Relaxed structures: YGaO3

Films of YGaO3 with (100) faces were cut to different thicknesses. Each has the bulk's composition, and bare surfaces. The in-plane lattice was held at the bulk's, and all atoms relaxed.

YGaO3 (Pnma), relaxed in r2SCAN+D3(BJ)-ATM:
{"group": "Pnma", "cell": {"a": 5.525, "b": 7.53, "c": 5.246}, "sites": [["Ga", "4a", 0, 0, 0], ["O", "4c", 0.0346, 0.75, 0.1054], ["O", "8d", 0.197, 0.5541, 0.695], ["Y", "4c", 0.0671, 0.25, 0.4821]]}

The (100) surface of YGaO3 (Pnma), 5.5 Å film, relaxed in HSE06:
20
Lattice="7.539 0 0 0 5.2492 0 0 0 17.9382" pbc="T T F"
O 3.915 3.629 6.679
O 7.394 3.629 6.679
Y 1.885 2.819 7.167
O 5.654 0.506 7.462
Y 5.654 2.671 7.717
Ga 3.871 5.115 7.812
Ga 7.438 5.115 7.812
O 1.885 4.786 7.956
O 0.406 1.612 8.436
O 3.363 1.612 8.436
O 4.176 4.237 9.503
O 7.133 4.237 9.503
O 5.654 2.161 9.982
Ga 0.101 2.491 10.127
Ga 3.668 2.491 10.127
Y 1.885 0.047 10.221
O 1.885 3.131 10.476
Y 5.654 0.194 10.771
O 0.145 1.005 11.26
O 3.624 1.005 11.26

The (100) surface of YGaO3 (Pnma), 5.5 Å film, relaxed in PBEsol:
20
Lattice="7.5314 0 0 0 5.2377 0 0 0 17.9382" pbc="T T F"
O 3.918 3.6 6.679
O 7.379 3.6 6.679
Y 1.883 2.797 7.159
O 5.649 0.534 7.456
Y 5.649 2.694 7.766
Ga 3.87 5.108 7.79
Ga 7.427 5.108 7.79
O 1.883 4.778 7.914
O 0.425 1.604 8.456
O 3.341 1.604 8.456
O 4.191 4.223 9.482
O 7.106 4.223 9.482
O 5.649 2.159 10.024
Ga 0.104 2.489 10.148
Ga 3.662 2.489 10.148
Y 1.883 0.075 10.173
O 1.883 3.153 10.482
Y 5.649 0.178 10.78
O 0.153 0.981 11.259
O 3.613 0.981 11.259

The (100) surface of YGaO3 (Pnma), 5.5 Å film, relaxed in r2SCAN:
20
Lattice="7.546 0 0 0 5.2559 0 0 0 17.9382" pbc="T T F"
O 3.923 3.626 6.676
O 7.396 3.626 6.676
Y 1.887 2.808 7.16
O 5.66 0.513 7.474
Y 5.66 2.691 7.747
Ga 3.873 5.125 7.796
Ga 7.446 5.125 7.796
O 1.887 4.806 7.911
O 0.408 1.608 8.455
O 3.365 1.608 8.455
O 4.181 4.236 9.483
O 7.138 4.236 9.483
O 5.66 2.178 10.027
Ga 0.1 2.497 10.143
Ga 3.673 2.497 10.143
Y 1.887 0.063 10.192
O 1.887 3.141 10.464
Y 5.66 0.18 10.778
O 0.15 0.998 11.262
O 3.623 0.998 11.262

The (100) surface of YGaO3 (Pnma), 5.5 Å film, relaxed in r2SCAN+D3(BJ)-ATM:
20
Lattice="7.5304 0 0 0 5.2457 0 0 0 17.9382" pbc="T T F"
O 3.916 3.616 6.674
O 7.38 3.616 6.674
Y 1.883 2.797 7.157
O 5.648 0.514 7.47
Y 5.648 2.689 7.753
Ga 3.864 5.116 7.792
Ga 7.432 5.116 7.792
O 1.883 4.799 7.902
O 0.408 1.605 8.461
O 3.358 1.605 8.461
O 4.173 4.228 9.478
O 7.123 4.228 9.478
O 5.648 2.176 10.036
Ga 0.099 2.493 10.146
Ga 3.666 2.493 10.146
Y 1.883 0.067 10.186
O 1.883 3.137 10.468
Y 5.648 0.174 10.781
O 0.151 0.993 11.264
O 3.614 0.993 11.264

The (100) surface of YGaO3 (Pnma), 8.3 Å film, relaxed in HSE06:
30
Lattice="7.539 0 0 0 5.2492 0 0 0 20.707" pbc="T T F"
O 3.926 3.518 6.715
O 7.382 3.518 6.715
O 5.654 0.55 7.312
Y 1.885 2.761 7.29
O 1.885 4.915 7.647
Ga 3.909 5.124 7.678
Ga 7.4 5.124 7.678
Y 5.654 2.659 7.836
O 0.389 1.558 8.609
O 3.381 1.558 8.609
O 4.18 4.232 9.357
O 7.129 4.232 9.357
Y 1.885 0.139 9.896
O 5.654 2.062 10.219
Ga 0 2.625 10.353
Ga 3.77 2.625 10.353
O 1.885 3.187 10.488
Y 5.654 5.11 10.811
O 0.411 1.018 11.35
O 3.359 1.018 11.35
O 4.158 3.691 12.098
O 7.15 3.691 12.098
Y 1.885 2.59 12.871
Ga 0.139 0.125 13.029
Ga 3.63 0.125 13.029
O 5.654 0.334 13.06
Y 5.654 2.489 13.417
O 1.885 4.699 13.395
O 0.157 1.731 13.992
O 3.613 1.731 13.992

The (100) surface of YGaO3 (Pnma), 8.3 Å film, relaxed in PBEsol:
30
Lattice="7.5314 0 0 0 5.2377 0 0 0 20.707" pbc="T T F"
O 3.924 3.502 6.717
O 7.373 3.502 6.717
O 5.649 0.573 7.296
Y 1.883 2.751 7.282
O 1.883 4.914 7.624
Ga 3.908 5.122 7.667
Ga 7.39 5.122 7.667
Y 5.649 2.67 7.86
O 0.396 1.563 8.615
O 3.37 1.563 8.615
O 4.183 4.232 9.357
O 7.114 4.232 9.357
Y 1.883 0.142 9.883
O 5.649 2.045 10.22
Ga 0 2.619 10.353
Ga 3.766 2.619 10.353
O 1.883 3.192 10.487
Y 5.649 5.095 10.824
O 0.417 1.006 11.35
O 3.348 1.006 11.35
O 4.162 3.675 12.092
O 7.135 3.675 12.092
Y 1.883 2.567 12.847
Ga 0.142 0.115 13.04
Ga 3.624 0.115 13.04
O 5.649 0.324 13.083
Y 5.649 2.486 13.425
O 1.883 4.665 13.411
O 0.158 1.735 13.99
O 3.607 1.735 13.99

The (100) surface of YGaO3 (Pnma), 8.3 Å film, relaxed in r2SCAN:
30
Lattice="7.546 0 0 0 5.2559 0 0 0 20.707" pbc="T T F"
O 3.93 3.527 6.708
O 7.389 3.527 6.708
O 5.66 0.549 7.317
Y 1.887 2.759 7.278
O 1.887 4.932 7.632
Ga 3.91 5.136 7.672
Ga 7.409 5.136 7.672
Y 5.66 2.67 7.841
O 0.383 1.562 8.613
O 3.39 1.562 8.613
O 4.179 4.238 9.351
O 7.14 4.238 9.351
Y 1.887 0.137 9.897
O 5.66 2.073 10.229
Ga 0 2.628 10.353
Ga 3.773 2.628 10.353
O 1.887 3.183 10.478
Y 5.66 5.119 10.81
O 0.406 1.018 11.356
O 3.367 1.018 11.356
O 4.156 3.694 12.094
O 7.163 3.694 12.094
Y 1.887 2.586 12.866
Ga 0.137 0.12 13.035
Ga 3.636 0.12 13.035
O 5.66 0.324 13.075
Y 5.66 2.497 13.429
O 1.887 4.706 13.39
O 0.157 1.729 13.999
O 3.616 1.729 13.999

The (100) surface of YGaO3 (Pnma), 8.3 Å film, relaxed in r2SCAN+D3(BJ)-ATM:
30
Lattice="7.5304 0 0 0 5.2457 0 0 0 20.707" pbc="T T F"
O 3.921 3.519 6.71
O 7.374 3.519 6.71
O 5.648 0.55 7.316
Y 1.883 2.752 7.282
O 1.883 4.93 7.628
Ga 3.901 5.128 7.671
Ga 7.395 5.128 7.671
Y 5.648 2.667 7.847
O 0.381 1.561 8.618
O 3.385 1.561 8.618
O 4.169 4.231 9.35
O 7.126 4.231 9.35
Y 1.883 0.137 9.897
O 5.648 2.07 10.232
Ga 0 2.623 10.353
Ga 3.765 2.623 10.353
O 1.883 3.176 10.475
Y 5.648 5.109 10.81
O 0.404 1.015 11.357
O 3.361 1.015 11.357
O 4.146 3.684 12.089
O 7.15 3.684 12.089
Y 1.883 2.579 12.86
Ga 0.136 0.118 13.036
Ga 3.63 0.118 13.036
O 5.648 0.315 13.079
Y 5.648 2.494 13.425
O 1.883 4.695 13.391
O 0.156 1.727 13.997
O 3.609 1.727 13.997

The (100) surface of YGaO3 (Pnma), 11.1 Å film, relaxed in HSE06:
40
Lattice="7.539 0 0 0 5.2492 0 0 0 23.4758" pbc="T T F"
O 3.916 3.531 6.717
O 7.393 3.531 6.717
O 5.654 0.552 7.286
Y 1.885 2.778 7.319
O 1.885 4.929 7.675
Ga 3.908 5.134 7.692
Ga 7.401 5.134 7.692
Y 5.654 2.665 7.785
O 0.392 1.565 8.62
O 3.377 1.565 8.62
O 4.182 4.262 9.37
O 7.126 4.262 9.37
Y 1.885 0.151 9.936
O 5.654 2.041 10.098
Ga 3.811 2.612 10.317
Ga 7.498 2.612 10.317
O 1.885 3.173 10.426
Y 5.654 5.17 10.822
O 0.409 1.038 11.425
O 3.36 1.038 11.425
O 4.179 3.662 12.051
O 7.13 3.662 12.051
Y 1.885 2.546 12.654
O 5.654 0.548 13.05
Ga 0.041 5.236 13.159
Ga 3.728 5.236 13.159
O 1.885 4.666 13.378
Y 5.654 2.776 13.54
O 0.413 1.637 14.106
O 3.357 1.637 14.106
O 4.162 4.19 14.855
O 7.147 4.19 14.855
Y 1.885 0.04 15.691
O 5.654 2.304 15.801
Ga 0.138 2.509 15.784
Ga 3.631 2.509 15.784
Y 5.654 0.154 16.156
O 1.885 3.177 16.19
O 0.146 0.906 16.759
O 3.623 0.906 16.759

The (100) surface of YGaO3 (Pnma), 11.1 Å film, relaxed in PBEsol:
40
Lattice="7.5314 0 0 0 5.2377 0 0 0 23.4758" pbc="T T F"
O 3.913 3.512 6.717
O 7.384 3.512 6.717
O 5.649 0.57 7.268
Y 1.883 2.767 7.314
O 1.883 4.924 7.653
Ga 3.907 5.128 7.68
Ga 7.391 5.128 7.68
Y 5.649 2.672 7.806
O 0.401 1.565 8.624
O 3.365 1.565 8.624
O 4.184 4.26 9.37
O 7.113 4.26 9.37
Y 1.883 0.153 9.922
O 5.649 2.021 10.092
Ga 3.808 2.604 10.318
Ga 7.489 2.604 10.318
O 1.883 3.172 10.418
Y 5.649 5.152 10.832
O 0.414 1.024 11.425
O 3.351 1.024 11.425
O 4.18 3.643 12.051
O 7.117 3.643 12.051
Y 1.883 2.533 12.644
O 5.649 0.553 13.058
Ga 0.042 5.223 13.158
Ga 3.724 5.223 13.158
O 1.883 4.64 13.384
Y 5.649 2.772 13.554
O 0.418 1.641 14.105
O 3.348 1.641 14.105
O 4.166 4.184 14.852
O 7.131 4.184 14.852
Y 1.883 0.053 15.67
O 5.649 2.306 15.822
Ga 0.141 2.509 15.796
Ga 3.625 2.509 15.796
Y 5.649 0.148 16.161
O 1.883 3.189 16.208
O 0.148 0.893 16.759
O 3.618 0.893 16.759

The (100) surface of YGaO3 (Pnma), 11.1 Å film, relaxed in r2SCAN:
40
Lattice="7.546 0 0 0 5.2559 0 0 0 23.4758" pbc="T T F"
O 3.919 3.538 6.708
O 7.4 3.538 6.708
O 5.66 0.551 7.291
Y 1.887 2.775 7.306
O 1.887 4.943 7.659
Ga 3.908 5.144 7.683
Ga 7.411 5.144 7.683
Y 5.66 2.675 7.79
O 0.388 1.567 8.622
O 3.385 1.567 8.622
O 4.181 4.265 9.362
O 7.138 4.265 9.362
Y 1.887 0.148 9.935
O 5.66 2.051 10.108
Ga 3.813 2.614 10.318
Ga 7.506 2.614 10.318
O 1.887 3.167 10.417
Y 5.66 5.177 10.818
O 0.403 1.035 11.428
O 3.37 1.035 11.428
O 4.176 3.663 12.048
O 7.143 3.663 12.048
Y 1.887 2.549 12.658
O 5.66 0.539 13.059
Ga 0.04 5.242 13.158
Ga 3.733 5.242 13.158
O 1.887 4.679 13.368
Y 5.66 2.776 13.541
O 0.408 1.637 14.114
O 3.365 1.637 14.114
O 4.161 4.195 14.854
O 7.158 4.195 14.854
Y 1.887 0.047 15.686
O 5.66 2.316 15.817
Ga 0.135 2.516 15.792
Ga 3.638 2.516 15.792
Y 5.66 0.147 16.17
O 1.887 3.179 16.185
O 0.146 0.91 16.768
O 3.627 0.91 16.768

The (100) surface of YGaO3 (Pnma), 11.1 Å film, relaxed in r2SCAN+D3(BJ)-ATM:
40
Lattice="7.5304 0 0 0 5.2457 0 0 0 23.4758" pbc="T T F"
O 3.911 3.529 6.711
O 7.384 3.529 6.711
O 5.648 0.551 7.294
Y 1.883 2.767 7.31
O 1.883 4.939 7.657
Ga 3.899 5.135 7.685
Ga 7.397 5.135 7.685
Y 5.648 2.672 7.8
O 0.386 1.565 8.629
O 3.379 1.565 8.629
O 4.171 4.257 9.364
O 7.125 4.257 9.364
Y 1.883 0.147 9.937
O 5.648 2.048 10.113
Ga 3.805 2.609 10.321
Ga 7.491 2.609 10.321
O 1.883 3.16 10.419
Y 5.648 5.166 10.818
O 0.402 1.031 11.43
O 3.364 1.031 11.43
O 4.167 3.654 12.046
O 7.129 3.654 12.046
Y 1.883 2.543 12.658
O 5.648 0.537 13.057
Ga 0.04 5.232 13.155
Ga 3.726 5.232 13.155
O 1.883 4.67 13.363
Y 5.648 2.77 13.538
O 0.406 1.634 14.112
O 3.36 1.634 14.112
O 4.151 4.188 14.847
O 7.145 4.188 14.847
Y 1.883 0.049 15.676
O 5.648 2.317 15.819
Ga 0.134 2.513 15.79
Ga 3.631 2.513 15.79
Y 5.648 0.144 16.166
O 1.883 3.174 16.182
O 0.146 0.906 16.765
O 3.619 0.906 16.765
